Relaxed structures: Fm-3m Pt(100) on I4/mmm Ca4P2O(001)

5 cells of Pt(100) on 2 of Ca4P2O(001), with [031] along [1-10]; the film is strained by +1.9% and +1.9% in the plane and −3.2% along its normal. The learned potential PET-MAD placed the film on the substrate, for up to three pairs of terminations. DFT then relaxed up to 6 Å on each side of the interface, with the rest of the substrate held and the rest of the film rigid, and the same atoms of each slab alone.

The interface (Ca24O6P12Pt30), relaxed in r2SCAN+rVV10:
72
Lattice="4.4829 4.4829 0 -4.4829 4.4829 0 0 0 44.8" pbc="T T F"
Ca 0.003 0.005 6.692
Ca 0.003 4.488 6.692
P 2.236 2.239 7.141
P 2.236 6.722 7.141
Ca -0.003 2.241 9.205
Ca -2.244 4.482 9.202
O -0.001 4.481 9.161
Ca 2.239 4.482 9.202
O 4.482 4.481 9.161
Ca -0.003 6.724 9.205
P -2.241 2.241 11.262
P 2.241 2.241 11.262
Ca 0 0 11.821
Ca 0 4.483 11.821
Ca -2.241 2.241 14.125
Ca 2.241 2.241 14.125
P 0 0 14.684
P 0 4.483 14.684
O -2.241 2.241 16.725
Ca 0 2.241 16.725
O 2.241 2.241 16.725
Ca -2.241 4.483 16.725
Ca 2.241 4.483 16.725
Ca 0 6.724 16.725
P 0 0 18.766
P 0 4.483 18.766
Ca -2.241 2.241 19.325
Ca 2.241 2.241 19.325
Ca 0 0 21.629
Ca 0 4.483 21.629
P -2.241 2.241 22.188
P 2.241 2.241 22.188
O 0 0 24.08
O 0 4.483 24.12
Ca 0.222 2.24 24.212
Ca -2.243 4.259 24.216
Ca 2.242 4.706 24.213
Ca -0.224 6.725 24.216
P -2.241 2.241 26.411
P -2.24 6.723 26.411
Ca -0.003 0.003 26.56
Ca 0.002 4.481 26.603
Pt 0.902 2.588 28.449
Pt 1.898 5.378 28.448
Pt -0.892 6.376 28.449
Pt -1.89 3.583 28.45
Pt -4.477 4.481 29.058
Pt 0.005 4.48 30.39
Pt -0.889 1.912 30.576
Pt 2.574 3.589 30.576
Pt -2.563 5.375 30.576
Pt 0.897 7.048 30.576
Pt -4.478 4.481 32.432
Pt 0.903 2.695 32.464
Pt -1.782 3.582 32.464
Pt 1.79 5.379 32.465
Pt -0.894 6.267 32.465
Pt -0.892 1.791 34.343
Pt 2.694 3.584 34.343
Pt 0.004 4.481 34.343
Pt -2.686 5.378 34.343
Pt 0.901 7.171 34.343
Pt 0.903 2.688 36.243
Pt -1.787 3.585 36.243
Pt -4.477 4.482 36.243
Pt 1.799 5.378 36.243
Pt -0.89 6.275 36.243
Pt -0.889 1.793 38.095
Pt 2.697 3.587 38.095
Pt 0.007 4.483 38.095
Pt -2.683 5.38 38.095
Pt 0.904 7.173 38.095

The strained slab of Fm-3m Pt(100) alone (Pt30), relaxed in r2SCAN+rVV10:
30
Lattice="4.4829 4.4829 0 -4.4829 4.4829 0 0 0 23.04" pbc="T T F"
Pt 0.905 2.69 6.818
Pt -1.785 3.587 6.818
Pt -4.474 4.483 6.818
Pt 1.802 5.38 6.818
Pt -0.888 6.276 6.818
Pt -0.89 1.791 8.671
Pt 2.696 3.584 8.671
Pt 0.007 4.481 8.671
Pt -2.683 5.377 8.671
Pt 0.903 7.17 8.671
Pt 0.901 2.686 10.57
Pt -1.789 3.583 10.57
Pt -4.479 4.479 10.57
Pt 1.797 5.376 10.57
Pt -0.892 6.272 10.57
Pt -0.892 1.79 12.47
Pt 2.695 3.583 12.47
Pt 0.005 4.479 12.47
Pt -2.685 5.376 12.47
Pt 0.901 7.169 12.47
Pt 0.903 2.687 14.369
Pt -1.786 3.583 14.369
Pt -4.476 4.48 14.369
Pt 1.8 5.376 14.369
Pt -0.89 6.273 14.369
Pt -0.889 1.792 16.222
Pt 2.697 3.585 16.222
Pt 0.008 4.481 16.222
Pt -2.682 5.378 16.222
Pt 0.904 7.171 16.222
